Relaxed structures from a DFT study of SiF4 adsorbed on 4H-SiC(0001), with one H on each top Si atom

They can include metastable forms and reference structures, such as a clean host or a free molecule. Learned potentials proposed many of the starting structures, and made any amorphous part.

A slab (C48F4H24Si49), relaxed in r2SCAN+rVV10 with the first 36 atoms held:
125
Lattice="10.6518 0 0 -5.3259 9.2248 0 0 0 28" pbc="T T F"
H 0 0 5
H 5.326 0 5
H 2.663 1.537 5
H 7.989 1.537 5
H 0 3.075 5
H 5.326 3.075 5
H -2.663 4.612 5
H 2.663 4.612 5
H 0 6.15 5
H 5.326 6.15 5
H -2.663 7.687 5
H 2.663 7.687 5
C 0 0 6.098
C 5.326 0 6.098
C 2.663 1.537 6.098
C 7.989 1.537 6.098
C 0 3.075 6.098
C 5.326 3.075 6.098
C -2.663 4.612 6.098
C 2.663 4.612 6.098
C 0 6.15 6.098
C 5.326 6.15 6.098
C -2.663 7.687 6.098
C 2.663 7.687 6.098
Si 3.551 0 6.729
Si 8.877 0 6.729
Si 0.888 1.537 6.729
Si 6.213 1.537 6.729
Si -1.775 3.075 6.729
Si 3.551 3.075 6.729
Si 0.888 4.612 6.729
Si 6.213 4.612 6.729
Si -1.775 6.15 6.729
Si 3.551 6.15 6.729
Si -4.438 7.687 6.729
Si 0.888 7.687 6.729
C 3.551 0 8.617
C 8.877 0 8.617
C 0.888 1.537 8.617
C 6.214 1.537 8.617
C -1.775 3.075 8.617
C 3.551 3.075 8.617
C 0.888 4.612 8.617
C 6.214 4.612 8.617
C 3.551 6.15 8.617
C -1.775 6.15 8.617
C -4.438 7.687 8.617
C 0.888 7.687 8.617
Si 0 0 9.247
Si 5.326 0 9.246
Si 2.663 1.537 9.246
Si 7.989 1.537 9.246
Si 0 3.075 9.246
Si 5.326 3.075 9.246
Si -2.663 4.612 9.246
Si 2.663 4.612 9.246
Si 0 6.15 9.246
Si 5.326 6.15 9.246
Si -2.663 7.687 9.246
Si 2.663 7.687 9.246
C 0 0 11.13
C 5.326 0 11.129
C 2.663 1.537 11.13
C 7.989 1.537 11.129
C 0 3.075 11.13
C 5.326 3.075 11.129
C -2.662 4.613 11.129
C 2.663 4.612 11.129
C 0 6.15 11.129
C 5.326 6.15 11.129
C -2.663 7.687 11.13
C 2.664 7.687 11.13
Si 1.776 0 11.765
Si 7.102 0 11.764
Si -0.887 1.537 11.765
Si 4.438 1.537 11.763
Si 1.776 3.075 11.764
Si 7.102 3.075 11.762
Si -0.887 4.612 11.764
Si 4.438 4.613 11.763
Si -3.55 6.15 11.764
Si 1.776 6.15 11.764
Si -0.887 7.687 11.764
Si 4.439 7.687 11.765
C 1.776 0 13.658
C 7.102 0 13.656
C -0.888 1.537 13.658
C 4.439 1.537 13.655
C 1.776 3.075 13.656
C 7.102 3.075 13.655
C -0.887 4.612 13.656
C 4.438 4.613 13.655
C 1.776 6.15 13.656
C -3.55 6.15 13.656
C -0.887 7.687 13.656
C 4.439 7.687 13.658
Si 0.001 0 14.274
Si 5.327 -0.001 14.274
Si 2.664 1.538 14.274
Si 7.988 1.538 14.274
Si 0 3.075 14.274
Si 5.326 3.075 14.261
Si -2.662 4.613 14.274
Si 2.663 4.612 14.274
Si 0 6.15 14.273
Si 5.327 6.149 14.274
Si -2.662 7.687 14.274
Si 2.663 7.687 14.274
H 0.001 0 15.765
H 5.326 0 15.764
H 2.669 1.541 15.765
H 7.984 1.54 15.765
H 0.001 3.076 15.764
H 5.326 3.075 15.75
H -2.662 4.613 15.763
H 2.663 4.612 15.764
H 0 6.15 15.764
H 5.327 6.144 15.765
H -2.662 7.686 15.764
H 2.663 7.687 15.764
F 5.149 1.646 18.115
F 6.717 3.661 18.097
F 4.187 4.012 18.11
Si 5.354 3.109 18.618
F 5.363 3.116 20.178
